Relaxed structures: Zn0.25Mg0.75S0.5625Se0.4375/Ge on GaAs(110)

Each layer is strained to the substrate's lattice, and an alloy is one quasirandom cell.

Bulk Zn0.25Mg0.75S0.5625Se0.4375, strained in its (110) plane (12 Mg, 9 S, 7 Se and 4 Zn atoms), relaxed in r2SCAN+rVV10:
32
Lattice="7.9917 0 0 0 11.302 0 0 0 8.1273" pbc="T T T"
Zn 0.029 0.066 0.96
Mg 3.994 0.196 1.017
S 1.974 4.125 1.047
Se 5.976 4.194 0.987
Mg 0.06 5.62 0.961
Mg 3.885 5.622 0.959
Se 1.987 9.929 0.983
Se 6.031 9.954 0.969
Mg 5.997 8.506 3.049
Se 0.074 1.382 3.068
S 3.934 1.531 3.08
Zn 2.016 2.888 3.065
Mg 5.982 2.86 3.133
Se 0.009 6.965 3.124
Se 3.955 7.033 3.068
Mg 1.954 8.577 3.133
S 1.949 4.19 5.046
Zn 0.079 0.017 5.14
Mg 3.927 0.124 5.079
S 6.064 4.246 5.13
Zn 0.028 5.55 5.127
Mg 3.995 5.565 5.136
S 1.975 9.965 5.121
Se 6.027 9.974 5.108
Mg 6.048 2.743 7.048
S 0.034 6.95 7.03
Mg 1.974 8.447 7.029
S 0.034 1.329 7.095
S 3.98 1.484 7.082
Mg 1.958 2.817 7.09
S 3.96 7.022 7.09
Mg 6.011 8.359 7.084

A superlattice of the two layers (64 Ge, 24 Mg, 18 S, 14 Se and 8 Zn atoms), relaxed in r2SCAN:
128
Lattice="7.9917 0 0 0 11.302 0 0 0 32.2421" pbc="T T T"
Zn 0.018 0.051 0.951
Se 5.986 4.052 1.02
Mg 0.097 5.481 1.037
Mg 3.897 5.506 1.038
Se 1.941 9.799 1.01
Se 6.053 9.821 1.012
Mg 3.982 0.025 1.148
S 2.006 3.957 1.088
Zn 2.015 2.666 3.118
Mg 6.033 8.277 3.055
Mg 1.95 8.357 3.14
Se 0.076 1.185 3.166
S 3.934 1.327 3.208
Mg 5.982 2.631 3.161
Se 0.023 6.743 3.229
Se 3.968 6.849 3.18
S 1.954 3.984 5.091
S 6.056 4.034 5.145
S 1.963 9.737 5.134
Se 6.035 9.759 5.107
Zn 0.026 5.33 5.214
Mg 3.992 5.35 5.213
Zn 0.082 11.115 5.209
Mg 3.918 11.178 5.162
Mg 1.982 8.219 7.039
S 0.033 1.135 7.143
S 3.981 1.257 7.14
Mg 6.036 2.531 7.056
Mg 1.972 2.603 7.123
S 0.036 6.741 7.096
S 3.976 6.82 7.147
Mg 6.023 8.155 7.091
Se 5.995 3.984 9.12
Mg 0.081 5.404 9.141
Mg 3.925 5.429 9.141
Se 1.98 9.709 9.107
Se 6.031 9.739 9.097
Zn 0.026 11.157 9.115
S 2.008 3.938 9.17
Mg 3.988 11.262 9.19
Se 0.078 1.179 11.204
S 3.93 1.303 11.239
Mg 5.974 2.626 11.241
Zn 2.024 2.675 11.152
Mg 6.026 8.296 11.166
Mg 1.965 8.361 11.244
Se 0.023 6.756 11.294
Se 3.975 6.836 11.252
S 1.956 3.979 13.106
S 6.05 4.028 13.211
S 1.967 9.751 13.215
Se 6.028 9.78 13.194
Mg 3.917 11.187 13.231
Zn 0.023 5.306 13.278
Mg 3.99 5.334 13.299
Zn 0.079 11.104 13.263
S 0.017 1.183 15.192
Mg 6.026 2.629 15.199
Mg 1.972 2.657 15.161
S 0.019 6.773 15.162
S 3.982 6.852 15.239
Mg 6.02 8.225 15.211
Mg 1.975 8.281 15.166
S 3.987 1.266 15.257
Ge 1.994 4.326 17.147
Ge 1.995 9.962 17.141
Ge 5.998 9.959 17.143
Ge 5.996 4.325 17.153
Ge 0.002 0.056 17.33
Ge 3.996 0.056 17.337
Ge 0.001 5.719 17.336
Ge 3.993 5.716 17.353
Ge 3.996 1.654 19.209
Ge 7.986 1.662 19.202
Ge 1.997 3.067 19.236
Ge 5.989 3.075 19.242
Ge 3.995 7.317 19.218
Ge 7.988 7.326 19.203
Ge 1.998 8.731 19.242
Ge 5.989 8.737 19.25
Ge 3.991 0.227 21.209
Ge 7.987 0.225 21.202
Ge 1.993 4.46 21.243
Ge 5.989 4.462 21.245
Ge 3.991 5.874 21.206
Ge 7.987 5.875 21.193
Ge 1.994 10.117 21.245
Ge 5.988 10.117 21.255
Ge 3.988 1.647 23.206
Ge 7.986 1.642 23.206
Ge 1.99 3.057 23.247
Ge 5.989 3.054 23.239
Ge 3.988 7.292 23.207
Ge 7.987 7.29 23.198
Ge 1.991 8.706 23.236
Ge 5.988 8.703 23.244
Ge 3.988 0.234 25.203
Ge 7.986 0.231 25.209
Ge 5.987 4.47 25.231
Ge 3.988 5.878 25.204
Ge 7.985 5.88 25.2
Ge 1.992 10.12 25.23
Ge 5.986 10.122 25.236
Ge 1.989 4.467 25.251
Ge 3.992 1.643 27.202
Ge 7.983 1.644 27.21
Ge 5.987 3.059 27.23
Ge 3.991 7.285 27.201
Ge 7.984 7.294 27.194
Ge 1.994 8.698 27.222
Ge 5.985 8.704 27.231
Ge 1.992 3.052 27.26
Ge 3.989 0.248 29.202
Ge 7.988 0.235 29.206
Ge 5.997 4.498 29.218
Ge 3.994 5.908 29.218
Ge 7.988 5.915 29.207
Ge 1.996 10.143 29.202
Ge 5.985 10.133 29.226
Ge 1.989 4.501 29.257
Ge 2.004 2.903 31.142
Ge 5.985 2.881 31.061
Ge 5.996 8.549 31.095
Ge 1.994 8.566 31.064
Ge 0 1.512 31.288
Ge 3.995 1.507 31.288
Ge 0.013 7.166 31.302
Ge 3.981 7.176 31.305
